Relaxed point defects in Ag2HgSiSe3S (Cm)

Each is one defect in a periodic cell, named by the atoms that it adds and removes. Nearby atoms may have rearranged, and its site needn't be the most stable one. Unless it was free, the lattice is the bulk crystal's, which may come from another functional.

One interstitial Ag atom (Ag13Hg6S6Se18Si6, charge -1), loosely relaxed in r2SCAN+rVV10:
49
Lattice="-8.1724 4.0459 5.7908 -4.1772 8.0918 -5.8388 -4.1772 -8.0918 -5.8388" pbc="T T T"
S -8.379 -0.019 -9.927
Si -10.17 0.037 -8.813
Se -10.305 1.849 -7.442
Se -6.186 2.27 -7.377
Se -6.246 -2.293 -7.339
Ag -4.512 -6.514 -5.979
Ag -4.401 6.409 -5.97
Ag -8.437 -2.335 -5.856
Ag -12.353 1.87 -5.76
Ag -8.308 2.033 -5.795
Ag -8.218 5.903 -5.677
Ag -4.439 -2.077 -5.369
Se -7.682 8.206 -4.553
Se -3.552 -4.302 -4.521
S -4.99 0.16 -4.495
Se -11.977 4.158 -4.529
Se -3.87 4.221 -4.382
Se -8.264 -0.126 -4.306
S -12.727 -0.047 -4.249
S -8.413 3.957 -4.202
S -8.028 -4.043 -4.043
Si -10.2 4.053 -3.083
Hg -5.641 -3.916 -2.956
Si -6.396 0.042 -2.977
Si -14.201 8.099 -3.01
Hg -9.818 8.229 -3.015
Si -9.833 -4.044 -2.938
Hg -10.462 -0.076 -2.918
Hg -14.044 4.014 -2.854
Hg -6.012 4.095 -2.813
Se -2.216 -2.162 -1.754
Se -2.298 2.115 -1.753
Se -10.633 2.293 -1.684
Se -10.195 5.916 -1.744
Se -10.291 -2.33 -1.474
Se -6.089 -1.714 -1.528
Se -6.436 1.81 -1.517
Se -6.318 6.39 -1.511
Se -10.2 10.349 -1.521
Ag -8.678 1.782 -0.054
Ag -12.208 6.161 -0.065
Ag -8.24 -1.639 -0.04
Ag -4.327 2.403 -0.04
Ag -8.422 5.984 0.24
Hg -10.414 3.978 0.987
Se -7.192 3.904 1.293
S -8.237 0.103 1.713
Si -10.25 8.066 2.853
Ag -8.896 4.002 3.329

One interstitial Ag atom (Ag13Hg6S6Se18Si6, atomic moments summing to 0.7 μB), loosely relaxed in r2SCAN+rVV10:
49
Lattice="-8.1724 4.0459 5.7908 -4.1772 8.0918 -5.8388 -4.1772 -8.0918 -5.8388" pbc="T T T"
S -8.381 -0.013 -9.927
Si -10.173 0.03 -8.813
Se -6.276 -2.27 -7.368
Se -10.329 1.839 -7.431
Se -6.164 2.288 -7.371
Ag -4.544 -6.512 -5.977
Ag -4.409 6.426 -5.977
Ag -8.461 -2.303 -5.871
Ag -8.303 2.075 -5.826
Ag -12.379 1.863 -5.742
Ag -8.253 5.895 -5.671
Ag -4.556 -2.18 -5.367
S -4.929 0.131 -4.565
Se -7.689 8.204 -4.557
Se -3.543 -4.329 -4.523
Se -11.949 4.155 -4.514
Se -3.832 4.234 -4.399
Se -8.187 -0.089 -4.33
S -12.651 -0.055 -4.206
S -8.389 3.956 -4.177
S -8.085 -4.003 -4.05
Si -10.171 4.081 -3.065
Si -14.393 -0.019 -2.989
Si -6.317 0.032 -2.984
Si -14.192 8.109 -3.015
Hg -9.806 8.274 -3.025
Si -9.879 -4.03 -2.936
Hg -5.645 -3.985 -2.945
Hg -10.349 -0.045 -2.874
Hg -14.043 4.048 -2.878
Hg -5.958 4.117 -2.818
Se -2.228 -2.15 -1.76
Se -2.333 2.129 -1.745
Se -10.153 5.939 -1.715
Se -6.083 -1.748 -1.559
Se -10.656 2.341 -1.635
Se -10.321 -2.321 -1.472
Se -6.404 1.805 -1.541
Se -6.346 6.389 -1.509
Se -10.214 10.369 -1.511
Ag -8.689 1.713 -0.105
Ag -12.161 6.183 -0.086
Ag -8.234 -1.658 -0.05
Ag -4.365 2.422 -0.005
Ag -8.458 5.933 0.308
Hg -10.455 3.889 1.003
Se -7.264 3.849 1.281
S -8.219 0.093 1.706
Ag -8.962 4.034 3.326
